Relaxed structures: amorphous Zn65Ge25W10 oxide

A learned potential made each cell by melting and quenching, and DFT then relaxed it at 0 K.

A cell of the glass, with its volume free (Ge10O58W4Zn26), relaxed in r2SCAN+rVV10:
98
Lattice="10.7147 0 0 0 10.7147 0 0 0 10.7147" pbc="T T T"
O 10.166 5.525 0.115
O 0.112 9.236 0.104
Zn 8.266 5.839 0.158
O 3.405 7.777 0.307
O 2.969 10.324 0.368
O 8.579 7.689 0.49
Zn 6.997 10.625 0.505
Zn 10.323 0.302 0.63
Zn 1.165 3.105 0.663
Ge 4.377 9.358 0.89
O 5.222 0.512 1.026
O 7.688 4.149 0.954
O 2.233 4.675 1.234
Ge 8.971 2.905 1.343
O 1.086 1.306 1.397
O 8.59 10.149 1.391
O 5.596 6.138 1.484
O 10.377 3.71 1.981
W 9.3 8.478 2.021
O 5.167 3.369 2.108
Ge 6.308 4.645 2.057
Zn 0.616 5.412 2.272
O 0.008 7.258 2.352
O 4.779 8.883 2.525
Zn 5.079 1.518 2.698
O 8.332 1.97 2.694
Zn 3.277 3.947 2.764
Ge 1.781 1.014 3.016
Zn 4.601 7.008 3.046
O 10.399 9.725 3.011
O 3.175 2.05 3.167
O 8.139 7.963 3.219
Zn 1.311 8.56 3.369
O 7.201 5.014 3.514
O 2.397 10.152 3.476
Zn 9.507 0.639 3.691
O 2.681 7.27 3.755
Zn 8.178 3.366 4.041
O 1.548 4.643 3.977
O 0.51 1.495 4.147
Zn 4.21 9.814 4.142
O 4.132 5.126 4.151
O 5.536 0.495 4.297
Zn 7.458 6.69 4.504
O 5.7 7.452 4.725
Zn 0.482 3.248 4.884
Ge 2.567 5.887 4.863
O 6.669 2.81 5.108
O 9.503 4.058 5.179
O 8.449 0.779 5.352
Zn 5.225 4.078 5.417
Ge 6.527 1.077 5.636
Zn 10.133 5.791 5.944
O 9.862 9.142 5.891
O 1.185 6.335 5.981
O 8.327 6.312 6.131
O 3.997 9.092 6.057
O 3.578 3.46 6.334
Ge 4.957 7.55 6.275
O 3.622 6.396 6.424
O 2.608 0.588 6.6
O 6.928 10.264 6.639
Zn 8.088 4.196 6.654
W 8.912 10.241 6.82
O 0.991 2.836 6.909
O 6.156 4.824 7.005
O 5.528 1.656 7.091
W 2.631 2.307 7.265
Zn 2.088 7.052 7.521
Ge 3.249 9.882 7.467
O 5.89 7.768 7.713
O 10.003 0.539 7.821
O 8.092 2.618 7.838
O 9.839 4.576 7.766
Zn 7.867 7.106 7.79
O 2.051 8.84 8.21
O 8.339 9.048 8.239
Ge 6.593 1.982 8.469
Zn 6.197 9.611 8.504
O 9.974 6.91 8.572
Zn 9.815 2.309 8.721
Ge 5.809 4.86 8.713
O 4.369 10.393 8.657
O 2.996 2.24 9.018
O 1.778 5.901 9.064
W 0.057 5.283 9.155
O 7.144 5.931 9.32
O 6.925 0.56 9.393
O 5.8 3.239 9.435
O 4.488 5.734 9.405
O 0.483 3.448 9.587
Zn 9.624 8.501 9.585
Zn 4.016 0.996 10.173
Zn 1.923 8.898 10.272
Zn 5.551 7.087 10.381
O 5.853 8.949 10.582
O 9.256 1.857 10.685
Zn 3.052 5.857 10.707

A cell of the glass, with its volume free (Ge10O58W4Zn26), relaxed in r2SCAN+rVV10:
98
Lattice="10.8143 0 0 0 10.8143 0 0 0 10.8143" pbc="T T T"
Ge 10.645 5.334 0.03
O 4.564 5.023 0.075
Zn 10.509 9.748 0.212
O 7.402 1.289 0.264
O 1.628 3.24 0.554
O 10.604 0.942 0.678
O 4.63 2.355 0.834
O 1.571 7.748 1.025
Ge 3.511 1.033 1.117
O 4.419 10.357 1.226
O 4.375 7.571 1.277
O 7.293 9.428 1.286
O 7.567 3.776 1.369
Zn 5.598 4.039 1.516
O 10.466 5.224 1.784
O 10.27 9.454 2.041
Zn 7.752 1.923 2.084
W 2.847 7.17 2.082
Zn 8.816 8.396 2.149
Zn 1.118 4.016 2.307
O 2.308 1.023 2.399
Zn 5.876 10.191 2.446
Zn 8.589 5.019 2.495
O 2.715 5.362 2.465
Zn 10.702 0.41 2.654
O 7.928 6.91 2.908
O 9.396 1.829 3.167
O 6.512 0.976 3.37
O 5.652 4.388 3.418
O 2.738 8.05 3.614
O 5.694 8.74 3.716
O 3.883 2.496 3.856
Zn 3.8 4.501 3.879
O 1.394 3.129 3.963
Ge 7.073 7.772 4.205
O 0.874 0.425 4.342
O 8.522 4.239 4.333
W 2.558 1.307 4.358
Zn 5.765 2.468 4.382
Ge 9.136 2.635 4.71
Zn 4.052 8.901 4.716
O 3.676 10.793 4.721
O 8.202 9.041 4.764
Zn 7.294 0.019 4.902
O 0.395 5.441 4.944
Zn 6.794 4.82 5.014
O 6.507 6.653 5.414
O 7.931 1.727 5.618
W 1.236 4.133 5.662
O 3.038 4.672 5.666
O 10.482 2.673 5.87
O 2.245 1.983 6.107
O 5.848 3.484 6.12
Zn 0.337 0.744 6.186
O 4.155 8.346 6.512
O 6.621 10.137 6.655
Zn 8.341 9.082 6.758
Zn 4.246 4.044 7.147
Zn 5.556 7.186 7.068
O 9.932 10.299 7.12
Zn 7.163 2.646 7.322
O 1.647 10.272 7.265
O 0.911 4.297 7.428
O 1.601 7.821 7.513
Ge 3.012 9.028 7.673
O 9.741 7.82 7.764
Ge 0.306 9.044 7.834
O 8.618 5.265 7.949
O 7.242 7.796 7.858
O 3.952 10.633 7.93
Ge 5.7 10.637 8.032
Zn 2.567 1.364 8.085
O 4.895 5.706 8.097
Zn 10.262 3.474 8.261
O 6.026 1.462 8.385
O 8.701 2.369 8.434
Zn 9.535 0.707 8.689
O 3.499 3.064 8.689
W 8.502 6.775 8.779
O 0.601 1.703 8.859
O 3.475 8.324 9.271
O 6.493 3.78 9.358
Ge 5.721 5.332 9.6
O 0.646 9.139 9.562
O 6.06 9.831 9.626
Zn 1.759 7.492 9.736
O 8.871 10.021 9.743
Zn 5.095 2.414 9.756
O 7.048 6.433 10
Zn 2.825 4.266 10.125
O 1.418 5.648 10.136
O 9.94 3.899 10.176
Zn 8.11 3.108 10.304
O 9.667 6.758 10.284
O 2.54 0.837 10.45
Ge 0.998 1.781 10.595
Zn 4.534 8.981 10.679
Ge 7.443 10.41 10.662

A cell of the glass, with its volume free (Ge10O58W4Zn26), relaxed in r2SCAN+rVV10:
98
Lattice="10.9061 0 0 0 10.9061 0 0 0 10.9061" pbc="T T T"
Zn 3.376 9.319 0.13
O 4.394 4.736 0.233
O 8.825 1.273 0.302
O 4.118 7.559 0.261
Zn 8.235 10.29 0.288
Zn 2.666 1.679 0.38
O 10.637 3.682 0.365
Zn 0.772 10.351 0.458
O 1.766 5.59 0.606
Ge 3.448 6.043 0.861
O 6.914 6.314 0.906
Zn 6.214 4.433 0.955
O 8.533 8.503 1.094
O 2.66 10.754 1.132
Zn 1.113 3.816 1.703
Zn 0.389 6.569 1.712
O 7.019 10.71 1.871
O 2.429 2.546 2.138
W 8.045 7.141 2.057
O 0.529 8.369 2.229
O 9.382 5.929 2.258
O 0.252 10.872 2.409
O 4.756 9.303 2.48
O 3.631 6.192 2.637
Zn 2.185 0.591 2.816
O 4.841 1.306 2.751
O 5.793 4.038 2.786
Zn 4.066 3.065 3.071
O 0.88 5.116 3.135
W 5.727 10.687 3.057
Zn 4.804 7.53 3.341
O 6.782 7.432 3.353
O 7.749 2.062 3.515
W 10.677 9.455 3.496
O 9.185 8.331 3.57
Zn 10.025 4.756 3.845
O 10.361 2.781 4.015
Ge 6.839 3.468 4.06
Zn 2.537 5.418 4.05
O 9.53 10.8 4.433
Ge 9.142 1.593 4.53
O 8.002 4.754 4.516
O 1.769 0.99 4.645
O 6.653 10.182 4.606
Zn 1.28 2.851 4.753
O 3.167 3.661 4.765
Zn 7.737 8.655 4.791
O 4.192 10.651 4.819
O 0.783 8.992 4.883
O 4.268 7.863 5.171
O 5.803 2.813 5.313
O 10.118 6.079 5.426
Ge 3.021 0.57 5.781
O 4.895 5.356 5.86
O 2.1 6.134 5.946
Zn 5.147 9.416 5.911
Ge 8.472 5.776 5.964
O 7.593 7.268 6.084
Zn 0.419 7.448 6.095
O 8.615 2.001 6.181
Ge 4.401 3.64 6.342
Ge 3.898 6.682 6.427
O 0.659 3.504 6.495
O 3.775 1.901 6.703
Zn 6.805 2.043 6.974
Ge 1.602 4.805 7.196
O 2.481 10.641 7.227
Zn 9.787 3.213 7.258
O 8.451 4.726 7.341
O 6.216 9.417 7.439
O 3.22 4.348 7.648
O 5.654 3.511 7.728
O 0.657 8.335 7.757
O 3.733 7.484 7.919
Zn 7.304 7.858 7.944
Zn 2.54 8.94 8.233
O 0.594 5.56 8.345
Zn 3.226 0.984 8.517
O 9.12 8.011 8.52
O 6.578 0.959 8.635
Zn 6.989 4.801 8.636
O 6.378 6.537 8.887
Ge 5.882 10.274 8.945
O 9.422 2.573 9.007
W 10.636 8.299 9.409
O 4.172 10.229 9.369
Zn 4.668 3.677 9.456
O 3.503 2.265 9.779
Zn 7.592 2.046 9.89
O 1.58 8.938 10.032
Zn 0.313 5.107 10.115
O 6.701 3.666 10.218
O 6.736 9.366 10.179
O 10.044 9.804 10.257
Zn 5.907 7.484 10.412
O 0.818 1.238 10.488
Ge 10.231 2.109 10.5
O 10.551 6.925 10.608

A cell of the glass, with its volume free (Ge10O58W4Zn26), relaxed in r2SCAN+rVV10:
98
Lattice="10.8186 0 0 0 10.8186 0 0 0 10.8186" pbc="T T T"
O 10.232 6.618 0.047
O 0.12 9.438 0.095
Zn 7.487 0.146 0.419
Zn 6.204 5.887 0.423
O 4.344 6.449 0.61
O 3.596 2.724 0.781
O 6.769 1.947 0.858
Zn 9.994 3.215 0.88
O 0.765 4.183 0.871
O 10.249 1.362 1.235
Zn 8.885 7.274 1.329
O 2.064 7.555 1.516
O 4.486 8.884 1.577
Zn 5.273 2.95 1.909
Zn 0.863 8.964 1.875
Zn 3.423 10.415 2.002
O 6.196 4.703 2.081
O 7.652 9.888 2.062
W 3.619 6.927 2.28
O 1.577 10.708 2.456
O 4.68 0.911 2.564
Zn 1.415 4.453 2.6
O 10.003 8.378 2.62
Ge 0.296 1.082 2.747
O 7.529 7.081 2.676
Zn 6.151 8.732 2.727
O 3.116 5.306 2.865
Ge 8.949 9.635 3.233
O 5.075 7.137 3.347
O 0.817 2.639 3.366
Ge 7.051 5.523 3.354
O 8.655 4.646 3.452
O 9.911 0.221 3.753
O 0.488 5.694 3.874
O 2.754 8.122 3.864
O 5.123 2.943 3.979
W 5.315 1.091 4.295
O 5.001 9.866 4.337
O 7.068 0.96 4.459
Ge 9.806 5.23 4.627
O 8.012 9.089 4.634
Zn 1.212 7.301 4.723
O 6.697 5.745 5.082
Ge 3.74 8.908 5.127
Zn 1.153 2.92 5.266
Zn 4.224 3.773 5.451
O 0.121 8.938 5.506
Zn 7.582 7.45 5.554
O 1.051 1.087 5.733
O 9.329 6.549 5.676
O 10.174 3.877 5.775
O 2.458 4.11 5.845
O 4.495 1.163 5.884
Zn 7.739 10.461 5.856
O 4.47 7.63 6.104
O 2.643 9.702 6.231
W 0.417 10.436 6.487
O 1.491 7.003 6.647
Zn 6.784 4.941 6.882
O 9.485 10.813 6.897
O 5.406 3.616 6.955
Zn 10.445 7.373 7.014
O 7.052 0.495 7.347
Zn 2.01 5.272 7.269
O 6.964 8.314 7.277
Zn 5.588 1.742 7.502
Ge 9.811 3.949 7.54
Ge 5.359 7.648 7.622
Zn 2.37 8.524 7.777
O 8.428 4.954 7.908
O 9.78 2.279 7.991
O 5.659 6.029 8.127
O 0.989 10.153 8.157
Ge 8.434 1.123 8.279
O 0.301 4.785 8.324
O 9.655 8.058 8.617
Zn 4.681 4.314 8.671
O 4.124 2.063 8.837
O 4.2 8.293 8.834
O 7.214 2.373 8.852
O 2.91 5.016 9.028
Zn 7.762 8.566 9.184
O 1.616 7.577 9.329
O 8.936 0.326 9.75
Zn 8.795 5.752 9.701
O 1.382 1.803 9.918
Zn 3.25 6.744 9.898
Ge 0.045 7.988 9.949
Zn 1.288 4.576 10
O 6.578 9.8 10.007
Zn 10.79 0.444 10.288
W 3.135 1.653 10.262
O 5.794 4.226 10.266
Ge 7.124 3.117 10.427
O 7.573 7.027 10.539
Zn 4.889 9.236 10.526
O 8.603 4.03 10.738
O 3.468 10.776 10.724

A cell of the glass, with its volume free (Ge10O58W4Zn26), relaxed in r2SCAN+rVV10:
98
Lattice="10.7426 0 0 0 10.7426 0 0 0 10.7426" pbc="T T T"
O 3.546 7.793 0.136
O 7.937 0.568 0.17
O 6.789 3.116 0.246
Zn 2.33 3.96 0.185
Zn 7.235 4.995 0.277
Zn 9.579 7.52 0.314
Zn 9.881 0.416 0.39
O 9.19 5.431 0.439
O 3.478 2.345 0.64
O 0.014 9.427 0.825
O 5.658 9.616 0.772
Ge 4.318 6.437 0.896
O 7.996 8.437 0.907
Zn 5.288 2.191 1.014
Zn 3.725 9.572 1.121
O 9.786 1.965 1.521
O 3.214 5.22 1.472
Zn 7.934 2.478 1.814
O 10.547 7.159 2.002
O 5.419 6.834 2.222
Zn 6.516 8.45 2.231
O 1.559 1.363 2.277
O 0.79 4.129 2.299
O 6.389 1.432 2.395
Zn 9.855 5.311 2.354
O 2.272 9.05 2.421
O 8.19 4.286 2.556
W 0.531 8.807 2.59
Ge 0.239 2.484 2.668
O 4.188 0.125 2.762
Zn 2.237 4.971 3.191
Ge 2.864 1.097 3.386
O 10.432 10.155 3.441
Ge 5.792 0.39 3.723
O 3.669 2.671 3.709
O 6.734 9.643 3.755
Zn 4.908 6.086 3.953
O 0.694 7.834 4.231
O 10.509 2.407 4.344
Zn 7.763 4.174 4.32
O 8.557 7.883 4.373
O 5.808 4.458 4.548
O 9.981 5.477 4.624
O 3.196 5.586 4.616
O 2.085 0.545 4.89
O 6.265 1.757 4.923
Ge 4.933 3.012 4.937
Zn 10.613 0.527 5.009
O 5.421 7.688 4.974
Ge 10.067 7.157 5.069
O 4.621 10.66 5.26
W 7.056 8.227 5.465
O 2.641 8.496 5.827
Zn 10.257 3.932 5.856
O 8.271 3.645 6.042
Zn 3.083 6.59 6.214
Zn 7.934 1.751 6.286
Zn 2.255 2.028 6.316
O 4.036 2.757 6.415
W 3.327 10.016 6.354
O 7.155 9.695 6.47
O 9.539 0.67 6.575
O 7.43 6.884 6.561
O 10.172 7.919 6.672
O 0.812 3.022 6.961
Zn 7.587 5.054 7.243
O 1.545 6.005 7.24
O 2.235 0.315 7.36
O 9.93 5.138 7.605
O 4.405 9.459 7.729
O 5.811 4.378 7.781
O 6.934 1.496 7.923
O 4.26 6.752 7.852
Ge 0.489 7.218 7.941
Zn 8.874 10.121 7.904
Zn 5.225 2.572 7.999
Zn 5.955 10.551 8.136
Zn 1.729 4.249 8.18
Zn 0.052 1.695 8.299
O 1.617 8.443 8.53
Ge 4.75 5.345 8.75
Zn 3.497 8.158 8.985
O 7.338 9.433 8.993
O 10.238 0.041 9.199
O 4.64 1.192 9.17
O 3.411 4.307 9.164
O 7.89 5.283 9.155
O 9.424 2.972 9.275
O 10.189 6.963 9.329
O 1.678 2.177 9.407
W 9.713 4.818 9.385
Zn 7.689 2.078 9.606
Zn 1.005 9.724 9.796
Ge 3.071 1.316 9.97
O 0.749 4.66 9.952
O 5.437 5.785 10.387
O 2.696 10.41 10.444
Ge 7.215 9.722 10.714

A cell of the glass, with its volume free (Ge10O58W4Zn26), relaxed in r2SCAN+rVV10:
98
Lattice="10.6994 0 0 0 10.6994 0 0 0 10.6994" pbc="T T T"
Zn 2.483 5.713 0.177
O 6.105 6.097 0.211
Ge 9.293 8.953 0.174
Zn 1.48 8.371 0.524
Zn 9.404 1.391 0.621
O 9.087 3.262 0.62
W 9.809 4.867 0.662
O 3.033 3.868 0.933
O 5.74 8.859 0.916
O 8.796 6.154 1.336
O 7.734 0.921 1.502
O 0.063 9.304 1.536
W 6.427 10.418 1.574
O 4.881 0.817 1.66
Zn 1.252 2.816 1.716
O 1.624 6.641 1.691
Zn 7.058 7.067 1.665
O 8.227 8.915 1.679
O 2.205 0.122 1.823
O 0.263 4.489 2.122
O 10.532 1.489 2.34
O 5.551 3.745 2.443
Ge 3.821 3.874 2.512
Ge 0.618 10.623 2.592
Ge 3.54 0.726 2.784
O 2.985 2.387 3.126
O 6.009 6.956 3.259
Zn 9.471 8.68 3.3
O 6.401 10.09 3.324
O 3.223 5.217 3.414
W 1.125 6.19 3.415
O 8.209 3.408 3.485
O 10.196 6.895 3.529
Ge 6.562 3.454 3.882
Zn 9.669 2.381 4.103
O 0.226 9.903 4.107
O 3.508 10.261 4.059
O 2.024 7.476 4.262
Zn 4.755 6.024 4.368
Zn 6.552 8.277 4.418
O 5.708 1.992 4.635
O 0.908 4.913 4.768
O 8.337 9.1 4.84
O 0.595 1.974 5.035
Zn 7.085 0.175 5.056
O 5.996 4.583 5.123
O 8.657 1.143 5.424
Zn 10.62 0.312 5.733
O 5.594 9.651 5.798
Ge 3.951 10.266 5.765
Zn 1.628 3.265 5.938
Zn 10.203 5.335 6.08
O 4.194 6.66 6.142
Zn 2.389 7.486 6.089
Ge 4.816 2.502 6.173
O 3.568 3.738 6.312
O 7.126 7.4 6.267
O 3.692 1.159 6.375
O 8.643 4.265 6.519
Zn 7.206 5.478 6.461
Ge 8.616 8.501 6.506
Zn 7.977 2.455 6.61
O 9.652 7.066 6.827
O 2.969 9.257 6.775
Zn 5.406 7.892 6.974
O 10.1 9.577 7.053
O 6.121 2.386 7.321
O 0.525 4.152 7.401
Zn 4.255 5.21 7.467
O 7.645 9.768 7.581
O 1.726 7.156 7.845
O 0.784 1.157 7.878
O 6.103 5.507 8.112
Zn 9.393 0.286 8.244
Zn 0.003 7.94 8.235
Zn 9.541 3.796 8.33
Zn 1.546 5.313 8.44
O 8.642 2.046 8.493
Zn 2.949 8.573 8.659
O 5.235 8.572 8.764
Ge 6.783 9.395 9.099
O 3.357 1.847 9.166
Zn 6.807 1.895 9.202
O 3.318 4.978 9.157
W 1.77 1.063 9.342
O 8.554 5.035 9.574
Ge 6.776 5.041 9.677
O 2.01 10.015 9.703
O 7.926 8.288 9.826
O 6.48 0.156 10.029
Zn 4.148 3.43 9.977
O 6.069 3.447 10.066
O 10.539 7.925 10.134
O 0.495 5.126 10.185
O 9.536 10.571 10.159
O 3.028 7.589 10.376
Zn 4.895 7.507 10.504
O 0.896 1.964 10.626
